Relaxed structures from a DFT study of the aqueous oxidation of the Ge-Si bond of Ge(SiH3)2(OH)-SiH3 (a cluster model of SiGe) by H2O2; 3 further explicit waters, multistep oxidation

They can include metastable forms and fragments. Learned potentials proposed many of the starting structures.

The reactants' complex (1 Ge, 18 H, 6 O and 3 Si atoms, singlet), relaxed in B3LYP-D4 in a continuum of water:
28
pbc="F F F"
O -0.104 0.257 0.114
Ge 1.071 0.032 -1.307
Si 1.59 2.24 -2.096
Si -0.262 -1.263 -2.821
Si 2.95 -1.157 -0.397
O -0.648 -1.857 1.705
O -0.867 -1.098 2.914
O -2.75 0.721 -0.098
O 0.719 1.172 2.546
O -3.305 -0.146 2.425
H 0.291 0.747 0.877
H 2.249 3.019 -1.016
H 0.338 2.93 -2.5
H 2.502 2.151 -3.264
H -0.755 -2.479 -2.125
H 0.565 -1.663 -3.987
H -1.421 -0.463 -3.291
H 2.521 -2.498 0.075
H 3.998 -1.315 -1.438
H 3.508 -0.393 0.749
H -0.429 -1.146 1.041
H -1.808 -0.769 2.797
H -1.763 0.619 -0.077
H -2.905 1.666 -0.247
H 1.652 0.973 2.72
H 0.227 0.371 2.84
H -3.186 0.189 1.498
H -3.979 -0.84 2.36

The products' complex (1 Ge, 18 H, 6 O and 3 Si atoms, singlet), relaxed in B3LYP-D4 in a continuum of water:
28
pbc="F F F"
O 0.669 1.461 -0.35
Ge -0.793 1.066 0.657
Si -2.596 2.229 -0.433
Si -0.307 1.243 3.004
Si -2.005 -1.688 -0.5
O -1.003 -0.745 0.41
O 1.967 -2.322 -1.902
O 1.54 -1.935 0.804
O 0.621 -0.053 -2.63
O 2.879 0.437 0.873
H 0.654 0.545 -1.841
H -2.526 3.654 -0.028
H -3.888 1.642 -0.003
H -2.435 2.107 -1.902
H 0.237 2.591 3.297
H 0.682 0.198 3.363
H -1.568 1.03 3.755
H -2.76 -0.848 -1.465
H -1.196 -2.687 -1.236
H -2.97 -2.396 0.378
H 1.735 -2.152 -0.14
H 2.9 -2.214 -2.14
H 0.632 -1.566 0.77
H 1.523 -1.495 -2.22
H 3.022 0.73 1.786
H 1.021 0.454 -3.352
H 1.508 1.176 0.099
H 2.46 -0.46 0.947

An intermediate (1 Ge, 18 H, 6 O and 3 Si atoms, singlet), relaxed in B3LYP-D4 in a continuum of water:
28
pbc="F F F"
O 0.39 -0.174 -1.438
Ge -1.541 0.258 -0.839
Si -1.799 2.018 -2.507
Si -2.482 -1.546 -2.183
Si -0.909 0.402 2.024
O -0.478 0.503 3.719
O 0.93 0.16 3.869
O 1.444 -2.155 -0.043
O 2.652 -0.275 1.603
O 2.162 1.522 -0.463
H 0.73 -0.994 -0.963
H -3.236 2.416 -2.593
H -1.365 1.658 -3.89
H -1.045 3.253 -2.141
H -2.033 -1.597 -3.606
H -3.971 -1.431 -2.2
H -2.173 -2.886 -1.6
H 0.02 1.373 1.417
H -0.637 -1.017 1.721
H -2.313 0.815 2.221
H 0.763 -2.618 0.469
H 0.886 -0.688 4.349
H 1.905 -1.577 0.611
H 2.119 -0.1 2.407
H 2.955 1.615 -1.012
H 3.556 -0.433 1.918
H 1.037 0.54 -1.148
H 2.436 0.958 0.299

An intermediate (1 Ge, 18 H, 6 O and 3 Si atoms, singlet), relaxed in B3LYP-D4 in a continuum of water:
28
pbc="F F F"
O 0.969 1.457 0.348
Ge -0.763 0.455 1.026
Si -2.23 1.933 -0.266
Si -0.857 1.88 3.022
Si -1.535 -2.227 -2.086
O 0.011 -1.535 -2.145
O 0.996 -2.583 -1.945
O 1.373 -2.157 0.671
O 1.058 1.018 -2.252
O 3.003 0.014 1.289
H 1.055 1.332 -0.645
H -3.64 1.743 0.195
H -2.229 1.623 -1.726
H -1.94 3.395 -0.157
H -0.752 3.353 2.79
H 0.229 1.545 3.994
H -2.141 1.657 3.755
H -2.419 -1.063 -2.299
H -1.661 -3.225 -3.171
H -1.751 -2.864 -0.77
H 0.563 -1.634 0.881
H 1.208 -2.471 -0.972
H 1.315 -2.954 1.224
H 0.722 0.094 -2.294
H 2.557 -0.855 1.166
H 1.954 0.982 -2.619
H 1.765 0.99 0.739
H 3.141 0.097 2.245
